Relaxed structures from a DFT study of Ga on Ru's site at the top of the slip by 1/3[1-100] on (0001) in Ru (P63/mmc)

They can include metastable forms and reference structures, such as a clean host or a free molecule. Learned potentials proposed many of the starting structures, and made any amorphous part.

A guest at one site (GaRu119), relaxed in r2SCAN with the slip held:
120
Lattice="8.1128 -4.6839 0 0 9.3679 0 0 0.8743 21.4274" pbc="T T T"
Ru 5.409 -1.563 0.989
Ru 1.353 0.779 0.995
Ru 4.056 0.779 0.995
Ru 6.763 0.78 0.993
Ru 0 3.122 1.002
Ru 2.704 3.124 0.986
Ru 5.408 3.122 1.002
Ru 1.351 5.466 0.994
Ru 4.058 5.466 0.994
Ru 6.759 5.464 0.993
Ru 0 7.805 0.989
Ru 2.704 7.809 1.001
Ru 4.055 -0.782 3.136
Ru 6.764 -0.786 3.145
Ru 0.001 1.561 3.127
Ru 2.704 1.564 3.147
Ru 5.408 1.561 3.127
Ru 1.349 3.905 3.128
Ru 4.059 3.905 3.128
Ru 6.758 3.898 3.145
Ru 0 6.247 3.138
Ru 5.408 6.247 3.138
Ru 2.704 6.25 3.141
Ru 1.354 8.586 3.136
Ru 1.357 0.781 5.247
Ru 4.052 0.781 5.247
Ru 6.762 0.775 5.247
Ru 2.704 3.133 5.223
Ru 6.759 5.459 5.247
Ru 5.407 -1.559 5.253
Ru 0.012 3.118 5.266
Ru 5.397 3.118 5.266
Ru 1.351 5.463 5.252
Ru 4.057 5.463 5.252
Ru 0.002 7.809 5.253
Ru 2.704 7.814 5.267
Ru 8.109 1.563 7.34
Ru 2.704 6.237 7.347
Ru 5.412 6.247 7.34
Ru 8.045 -3.13 7.351
Ru 4.068 -0.802 7.401
Ru 6.765 -0.789 7.362
Ga 2.704 1.576 7.414
Ru 5.476 1.554 7.351
Ru 1.326 3.935 7.388
Ru 4.083 3.935 7.388
Ru 6.757 3.895 7.362
Ru 1.341 8.566 7.401
Ru 6.756 -3.024 9.67
Ru 2.704 -0.704 9.679
Ru 5.417 -0.685 9.68
Ru 8.108 -0.689 9.672
Ru 1.336 1.657 9.659
Ru 4.073 1.657 9.659
Ru 6.765 1.66 9.67
Ru 2.704 3.987 9.656
Ru 5.414 3.995 9.672
Ru 8.105 3.999 9.68
Ru 1.349 6.345 9.66
Ru 4.059 6.345 9.66
Ru 5.408 -2.25 11.774
Ru 1.354 0.093 11.776
Ru 4.055 0.093 11.776
Ru 6.762 0.094 11.779
Ru 0.006 2.434 11.758
Ru 2.704 2.435 11.757
Ru 5.403 2.434 11.758
Ru 1.354 4.78 11.769
Ru 4.054 4.78 11.769
Ru 6.759 4.778 11.779
Ru 0 7.118 11.774
Ru 2.704 7.121 11.764
Ru 6.762 -3.027 13.888
Ru 2.704 -0.688 13.893
Ru 5.407 -0.687 13.886
Ru 1.357 1.656 13.89
Ru 4.052 1.656 13.89
Ru 6.76 1.657 13.888
Ru 0.003 3.997 13.887
Ru 2.704 3.993 13.881
Ru 5.406 3.997 13.887
Ru 1.352 6.339 13.889
Ru 4.056 6.339 13.889
Ru 0.001 8.681 13.886
Ru 5.409 -2.248 16.034
Ru 1.352 0.093 16.035
Ru 4.057 0.093 16.035
Ru 6.761 0.093 16.033
Ru 0 2.437 16.029
Ru 2.704 2.437 16.037
Ru 5.409 2.437 16.029
Ru 1.351 4.777 16.034
Ru 4.057 4.777 16.034
Ru 6.76 4.776 16.033
Ru 0 7.12 16.034
Ru 2.704 7.12 16.033
Ru 6.762 -3.029 18.167
Ru 2.704 -0.686 18.167
Ru 5.408 -0.687 18.164
Ru 1.353 1.655 18.163
Ru 4.056 1.655 18.163
Ru 6.76 1.655 18.167
Ru 0.001 3.996 18.167
Ru 2.704 3.998 18.156
Ru 5.408 3.996 18.167
Ru 1.351 6.339 18.166
Ru 4.058 6.339 18.166
Ru 0 8.681 18.164
Ru 5.409 -2.248 20.288
Ru 1.353 0.093 20.288
Ru 4.056 0.093 20.288
Ru 6.763 0.093 20.289
Ru 0.002 2.437 20.283
Ru 2.704 2.437 20.303
Ru 5.406 2.437 20.283
Ru 1.352 4.776 20.286
Ru 4.056 4.776 20.286
Ru 6.759 4.777 20.289
Ru -0.001 7.12 20.288
Ru 2.704 7.121 20.284

A guest at one site (GaRu119), relaxed in r2SCAN with the slip held:
120
Lattice="8.1128 -4.6839 0 0 9.3679 0 0 0.8743 21.4274" pbc="T T T"
Ru 5.406 -1.56 0.997
Ru 8.111 -1.554 0.986
Ru 1.352 0.78 1.011
Ru 4.062 0.778 0.985
Ru 6.759 0.78 0.991
Ru 2.707 3.13 0.986
Ru 5.411 3.124 0.997
Ru 8.107 3.118 0.986
Ru 1.352 5.462 0.998
Ru 4.058 5.464 0.991
Ru 6.755 5.462 0.985
Ru 2.71 7.802 0.986
Ru 8.11 -3.124 3.095
Ru 4.055 -0.783 3.141
Ru 6.759 -0.777 3.137
Ru 2.707 1.56 3.095
Ru 5.408 1.561 3.138
Ru 1.352 3.902 3.14
Ru 4.058 3.906 3.137
Ru 6.762 3.901 3.141
Ru 0 6.244 3.135
Ru 2.704 6.244 3.135
Ru 5.409 6.245 3.138
Ru 1.352 8.591 3.103
Ru 5.412 -1.564 5.256
Ga 1.352 0.804 5.276
Ru 4.06 0.764 5.26
Ru 6.762 0.783 5.258
Ru 0 3.137 5.262
Ru 2.705 3.137 5.262
Ru 5.405 3.12 5.256
Ru 8.105 3.114 5.262
Ru 6.757 5.448 5.26
Ru 1.352 5.465 5.253
Ru 4.055 5.467 5.258
Ru 2.712 7.798 5.262
Ru 8.067 -3.122 7.417
Ru 4.06 -0.798 7.359
Ru 6.761 -0.769 7.356
Ru 2.75 1.562 7.417
Ru 5.4 1.553 7.358
Ru 1.352 3.91 7.356
Ru 4.056 3.915 7.356
Ru 6.757 3.886 7.359
Ru 0.015 6.241 7.36
Ru 2.69 6.241 7.36
Ru 5.417 6.237 7.358
Ru 1.352 8.616 7.413
Ru 6.765 -3.022 9.66
Ru 2.722 -0.694 9.681
Ru 5.404 -0.683 9.665
Ru 1.352 1.63 9.654
Ru 4.052 1.662 9.66
Ru 6.762 1.655 9.669
Ru 0.007 3.999 9.667
Ru 2.697 3.999 9.667
Ru 5.413 4.001 9.665
Ru 8.095 3.99 9.681
Ru 4.055 6.339 9.669
Ru 1.352 6.352 9.667
Ru 5.405 -2.248 11.775
Ru 1.352 0.092 11.772
Ru 4.058 0.099 11.769
Ru 6.763 0.09 11.766
Ru 0.004 2.436 11.772
Ru 2.701 2.436 11.772
Ru 5.412 2.436 11.775
Ru 8.11 2.433 11.774
Ru 1.352 4.778 11.766
Ru 4.054 4.774 11.766
Ru 6.759 4.783 11.769
Ru 2.707 7.117 11.774
Ru 6.762 -3.028 13.887
Ru 2.705 -0.687 13.891
Ru 5.408 -0.685 13.888
Ru 1.352 1.651 13.892
Ru 4.055 1.656 13.887
Ru 6.76 1.653 13.889
Ru 0.001 3.998 13.888
Ru 2.703 3.998 13.888
Ru 5.409 3.999 13.888
Ru 8.112 3.997 13.891
Ru 1.352 6.338 13.89
Ru 4.058 6.337 13.889
Ru 5.409 -2.249 16.034
Ru 1.352 0.093 16.032
Ru 4.056 0.094 16.034
Ru 6.761 0.093 16.031
Ru 0 2.436 16.03
Ru 2.704 2.436 16.03
Ru 5.408 2.435 16.034
Ru 8.111 2.436 16.035
Ru 1.352 4.778 16.033
Ru 4.057 4.777 16.031
Ru 6.761 4.778 16.034
Ru 2.706 7.12 16.035
Ru 6.764 -3.03 18.161
Ru 2.704 -0.685 18.162
Ru 5.407 -0.686 18.166
Ru 1.352 1.655 18.172
Ru 4.053 1.654 18.161
Ru 6.76 1.655 18.167
Ru 0 3.996 18.16
Ru 2.704 3.996 18.16
Ru 5.41 3.998 18.166
Ru 1.352 6.337 18.164
Ru 4.057 6.339 18.167
Ru 0 8.682 18.162
Ru 5.409 -2.249 20.285
Ru 1.352 0.094 20.292
Ru 4.054 0.095 20.294
Ru 6.761 0.094 20.283
Ru 0.002 2.437 20.29
Ru 2.703 2.437 20.29
Ru 5.409 2.435 20.285
Ru 8.112 2.435 20.284
Ru 1.352 4.775 20.294
Ru 4.056 4.778 20.283
Ru 6.763 4.779 20.294
Ru 2.705 7.119 20.284

A guest at one site (GaRu119), relaxed in r2SCAN with the slip held:
120
Lattice="8.1128 -4.6839 0 0 9.3679 0 0 0.8743 21.4274" pbc="T T T"
Ru 5.41 -1.561 0.992
Ru 1.347 0.778 0.957
Ru 4.062 0.778 0.957
Ru 6.76 0.78 0.99
Ru 0 3.122 0.997
Ru 2.704 3.129 0.962
Ru 5.409 3.122 0.997
Ru 8.111 3.123 0.992
Ru 1.353 5.467 0.99
Ru 4.056 5.467 0.99
Ru 6.761 5.463 0.99
Ru 2.704 7.805 0.994
Ru 8.093 -3.113 3.14
Ru 4.059 -0.8 3.139
Ru 6.759 -0.78 3.141
Ga 2.704 1.556 3.113
Ru 5.428 1.571 3.14
Ru 1.335 3.916 3.138
Ru 4.074 3.916 3.138
Ru 6.762 3.904 3.141
Ru 0 6.244 3.14
Ru 2.704 6.244 3.137
Ru 5.408 6.244 3.14
Ru 1.35 8.568 3.139
Ru 5.411 -1.563 5.262
Ru 1.358 0.782 5.293
Ru 4.051 0.782 5.293
Ru 6.761 0.777 5.263
Ru 0.002 3.124 5.26
Ru 2.704 3.115 5.287
Ru 5.406 3.124 5.26
Ru 8.11 3.121 5.262
Ru 1.355 5.471 5.26
Ru 4.053 5.471 5.26
Ru 6.76 5.461 5.263
Ru 2.704 7.808 5.256
Ru 8.1 -3.124 7.372
Ru 4.069 -0.784 7.376
Ru 6.756 -0.788 7.357
Ru 2.704 1.567 7.356
Ru 5.421 1.56 7.372
Ru 8.11 1.555 7.362
Ru 1.36 3.916 7.372
Ru 4.049 3.916 7.372
Ru 6.765 3.896 7.357
Ru 5.411 6.239 7.362
Ru 2.704 6.252 7.356
Ru 1.34 8.584 7.376
Ru 6.753 -3.025 9.673
Ru 2.704 -0.694 9.666
Ru 5.412 -0.678 9.67
Ru 1.356 1.653 9.671
Ru 4.052 1.653 9.671
Ru 6.768 1.659 9.673
Ru 0 3.99 9.668
Ru 2.704 3.988 9.662
Ru 5.409 3.99 9.668
Ru 8.11 4.006 9.67
Ru 1.347 6.343 9.664
Ru 4.062 6.343 9.664
Ru 5.408 -2.247 11.772
Ru 1.354 0.093 11.773
Ru 4.055 0.093 11.773
Ru 6.763 0.094 11.773
Ru 0.002 2.435 11.771
Ru 2.704 2.436 11.773
Ru 5.407 2.435 11.771
Ru 1.352 4.778 11.768
Ru 4.057 4.778 11.768
Ru 6.758 4.778 11.773
Ru 0.001 7.121 11.772
Ru 2.704 7.119 11.771
Ru 6.761 -3.029 13.888
Ru 2.704 -0.687 13.889
Ru 5.409 -0.687 13.888
Ru 1.353 1.655 13.887
Ru 4.056 1.655 13.887
Ru 6.761 1.655 13.888
Ru 0.002 3.997 13.887
Ru 2.704 3.999 13.883
Ru 5.406 3.997 13.887
Ru 1.352 6.338 13.889
Ru 4.057 6.338 13.889
Ru 0 8.681 13.888
Ru 5.409 -2.248 16.033
Ru 1.352 0.094 16.03
Ru 4.056 0.094 16.03
Ru 6.762 0.092 16.034
Ru 0.002 2.437 16.029
Ru 2.704 2.435 16.043
Ru 5.407 2.437 16.029
Ru 1.352 4.777 16.028
Ru 4.056 4.777 16.028
Ru 6.759 4.776 16.034
Ru 0 7.12 16.033
Ru 2.704 7.121 16.031
Ru 6.76 -3.029 18.163
Ru 2.704 -0.685 18.168
Ru 5.409 -0.687 18.163
Ru 1.352 1.654 18.164
Ru 4.057 1.654 18.164
Ru 6.761 1.655 18.163
Ru 0.003 3.996 18.169
Ru 2.704 3.997 18.162
Ru 5.406 3.996 18.169
Ru 1.352 6.339 18.163
Ru 4.057 6.339 18.163
Ru 0 8.681 18.163
Ru 5.408 -2.248 20.284
Ru 8.108 -2.246 20.281
Ru 1.352 0.088 20.282
Ru 4.056 0.088 20.282
Ru 6.763 0.092 20.291
Ru 2.704 2.437 20.301
Ru 5.413 2.438 20.281
Ru 1.348 4.78 20.281
Ru 4.061 4.78 20.281
Ru 6.758 4.776 20.291
Ru 0 7.12 20.284
Ru 2.704 7.122 20.289

A guest at one site (GaRu119), relaxed in r2SCAN with the slip held:
120
Lattice="8.1128 -4.6839 0 0 9.3679 0 0 0.8743 21.4274" pbc="T T T"
Ru 5.41 -1.563 0.994
Ru 8.112 -1.537 0.994
Ga 1.352 0.781 0.998
Ru 4.08 0.77 0.994
Ru 6.761 0.781 0.994
Ru 2.705 3.147 0.994
Ru 5.408 3.121 0.994
Ru 8.094 3.108 0.994
Ru 1.352 5.467 0.995
Ru 4.056 5.465 0.994
Ru 6.737 5.454 0.994
Ru 2.723 7.792 0.994
Ru 4.053 -0.778 3.141
Ru 6.758 -0.781 3.142
Ru 5.41 1.562 3.144
Ru 1.352 3.903 3.14
Ru 4.059 3.903 3.142
Ru 6.764 3.906 3.141
Ru -0.001 6.245 3.145
Ru 2.705 6.245 3.145
Ru 5.407 6.246 3.144
Ru 8.111 -3.121 3.171
Ru 2.706 1.563 3.171
Ru 1.352 8.58 3.173
Ru 5.406 -1.559 5.255
Ru 8.112 -1.555 5.262
Ru 1.352 0.78 5.258
Ru 4.056 0.779 5.267
Ru 6.761 0.778 5.262
Ru 2.705 3.129 5.262
Ru 5.411 3.125 5.255
Ru 8.108 3.119 5.269
Ru 1.352 5.465 5.253
Ru 4.057 5.462 5.262
Ru 6.761 5.463 5.267
Ru 2.709 7.803 5.269
Ru 1.352 3.9 7.349
Ru 8.11 -3.113 7.368
Ru 4.05 -0.777 7.36
Ru 6.759 -0.782 7.364
Ru 2.707 1.571 7.368
Ru 5.411 1.558 7.363
Ru 4.058 3.901 7.364
Ru 6.767 3.907 7.36
Ru 0 6.239 7.367
Ru 2.704 6.239 7.367
Ru 5.406 6.242 7.363
Ru 1.352 8.585 7.369
Ru 6.759 -3.03 9.666
Ru 2.704 -0.686 9.671
Ru 5.41 -0.687 9.664
Ru 1.352 1.645 9.67
Ru 4.058 1.654 9.666
Ru 6.761 1.658 9.669
Ru 0.001 3.997 9.663
Ru 2.704 3.997 9.663
Ru 5.407 3.997 9.664
Ru 1.352 6.343 9.667
Ru 4.056 6.342 9.669
Ru 0 8.682 9.671
Ru 5.41 -2.248 11.769
Ru 1.352 0.093 11.771
Ru 4.057 0.093 11.77
Ru 6.763 0.093 11.767
Ru 0.001 2.437 11.765
Ru 2.703 2.437 11.765
Ru 5.408 2.436 11.769
Ru 1.352 4.778 11.767
Ru 4.054 4.777 11.767
Ru 6.76 4.777 11.77
Ru 0 7.119 11.771
Ru 2.705 7.119 11.771
Ru 6.763 -3.03 13.883
Ru 2.705 -0.686 13.884
Ru 5.407 -0.686 13.886
Ru 1.352 1.656 13.9
Ru 4.054 1.654 13.883
Ru 6.76 1.655 13.887
Ru 0.002 3.996 13.882
Ru 2.702 3.996 13.882
Ru 5.41 3.998 13.886
Ru 8.112 3.998 13.884
Ru 1.352 6.337 13.886
Ru 4.057 6.339 13.887
Ru 5.408 -2.249 16.029
Ru 1.352 0.092 16.03
Ru 4.055 0.095 16.039
Ru 6.76 0.094 16.029
Ru 0 2.437 16.031
Ru 2.704 2.437 16.031
Ru 5.409 2.435 16.029
Ru 8.112 2.434 16.03
Ru 1.352 4.778 16.037
Ru 4.057 4.778 16.029
Ru 6.762 4.779 16.039
Ru 2.705 7.118 16.03
Ru 6.758 -3.032 18.156
Ru 2.709 -0.69 18.158
Ru 5.407 -0.686 18.168
Ru 1.352 1.655 18.175
Ru 4.06 1.652 18.156
Ru 6.761 1.655 18.163
Ru 0 4.002 18.156
Ru 2.704 4.002 18.156
Ru 5.41 3.998 18.168
Ru 8.108 3.994 18.158
Ru 1.352 6.338 18.168
Ru 4.056 6.339 18.163
Ru 5.408 -2.247 20.284
Ru 8.11 -2.246 20.257
Ru 1.352 0.09 20.257
Ru 4.055 0.095 20.293
Ru 6.758 0.093 20.284
Ru 2.707 2.438 20.257
Ru 5.409 2.437 20.284
Ru 1.352 4.777 20.289
Ru 4.059 4.777 20.284
Ru 6.763 4.779 20.293
Ru 0.002 7.117 20.284
Ru 2.703 7.117 20.284

A guest at one site (GaRu119), relaxed in r2SCAN with the slip held:
120
Lattice="8.1128 -4.6839 0 0 9.3679 0 0 0.8743 21.4274" pbc="T T T"
Ru 5.406 -1.559 0.991
Ru 8.111 -1.555 1.002
Ru 1.352 0.78 0.982
Ru 4.061 0.779 1.005
Ru 6.76 0.78 0.997
Ru 2.706 3.129 1.002
Ru 5.411 3.125 0.991
Ru 8.108 3.118 1.004
Ru 1.352 5.462 0.991
Ru 4.057 5.464 0.997
Ru 6.756 5.463 1.005
Ru 2.709 7.802 1.004
Ru 4.053 -0.781 3.136
Ru 6.76 -0.779 3.143
Ru 0.001 1.562 3.14
Ru 2.703 1.562 3.14
Ru 5.409 1.56 3.145
Ru 8.111 1.561 3.143
Ru 1.352 3.902 3.135
Ru 4.057 3.905 3.143
Ru 6.764 3.903 3.136
Ru 2.706 6.245 3.143
Ru 5.408 6.244 3.145
Ru 1.352 8.587 3.142
Ru 5.407 -1.56 5.258
Ru 8.111 -1.562 5.26
Ru 1.352 0.783 5.253
Ru 4.052 0.778 5.264
Ru 6.76 0.783 5.258
Ru 2.706 3.122 5.26
Ru 5.41 3.124 5.258
Ru 1.352 5.462 5.258
Ru 4.057 5.467 5.258
Ru 6.765 5.462 5.264
Ru 0.003 7.806 5.265
Ru 2.701 7.806 5.265
Ru 8.102 -3.117 7.367
Ru 4.056 -0.786 7.361
Ru 6.761 -0.777 7.36
Ru 2.715 1.567 7.367
Ru 5.4 1.56 7.362
Ru 1.352 3.901 7.355
Ru 4.056 3.907 7.36
Ru 6.761 3.898 7.361
Ru 0.007 6.24 7.363
Ru 2.698 6.24 7.363
Ru 5.417 6.244 7.362
Ru 1.352 8.597 7.372
Ru 6.76 -3.03 9.662
Ru 2.706 -0.686 9.663
Ru 5.405 -0.682 9.666
Ru 1.352 1.645 9.672
Ru 4.057 1.654 9.662
Ru 6.761 1.656 9.666
Ru 0.003 3.995 9.657
Ru 2.701 3.995 9.657
Ru 5.412 4.002 9.666
Ru 8.111 3.998 9.663
Ru 1.352 6.342 9.667
Ru 4.057 6.34 9.666
Ru 5.408 -2.248 11.766
Ru 1.352 0.091 11.772
Ru 4.056 0.095 11.773
Ru 6.762 0.093 11.764
Ru 0.002 2.435 11.767
Ru 2.702 2.435 11.767
Ru 5.409 2.436 11.766
Ru 1.352 4.779 11.769
Ru 4.055 4.776 11.764
Ru 6.761 4.779 11.773
Ru -0.001 7.12 11.768
Ru 2.705 7.12 11.768
Ru 6.756 -3.03 13.878
Ru 2.711 -0.689 13.881
Ru 5.407 -0.685 13.89
Ru 1.352 1.653 13.901
Ru 4.061 1.653 13.878
Ru 6.76 1.653 13.882
Ru 0.001 4.003 13.877
Ru 2.704 4.003 13.877
Ru 5.41 3.999 13.89
Ru 8.106 3.995 13.881
Ru 1.352 6.336 13.891
Ru 4.057 6.337 13.882
Ru 5.409 -2.248 16.03
Ru 8.108 -2.246 15.993
Ru 1.352 0.087 15.995
Ru 4.056 0.095 16.035
Ru 6.76 0.093 16.032
Ru 2.71 2.438 15.993
Ru 5.408 2.436 16.03
Ru 1.352 4.78 16.034
Ru 4.057 4.777 16.032
Ru 6.761 4.779 16.035
Ru 0 7.119 16.03
Ru 2.704 7.119 16.03
Ru 6.744 -3.038 18.166
Ru 2.72 -0.697 18.166
Ru 5.41 -0.689 18.167
Ru 4.073 1.646 18.166
Ga 1.352 1.656 18.155
Ru 6.761 1.655 18.165
Ru 0.001 4.015 18.164
Ru 2.704 4.015 18.164
Ru 5.407 3.995 18.167
Ru 8.097 3.987 18.166
Ru 1.352 6.343 18.167
Ru 4.056 6.339 18.165
Ru 5.407 -2.248 20.293
Ru 8.112 -2.248 20.326
Ru 1.352 0.093 20.325
Ru 4.055 0.095 20.288
Ru 6.759 0.095 20.291
Ru 2.705 2.436 20.326
Ru 5.41 2.436 20.293
Ru 1.352 4.777 20.287
Ru 4.058 4.779 20.291
Ru 6.762 4.779 20.288
Ru 0 7.117 20.293
Ru 2.704 7.117 20.293
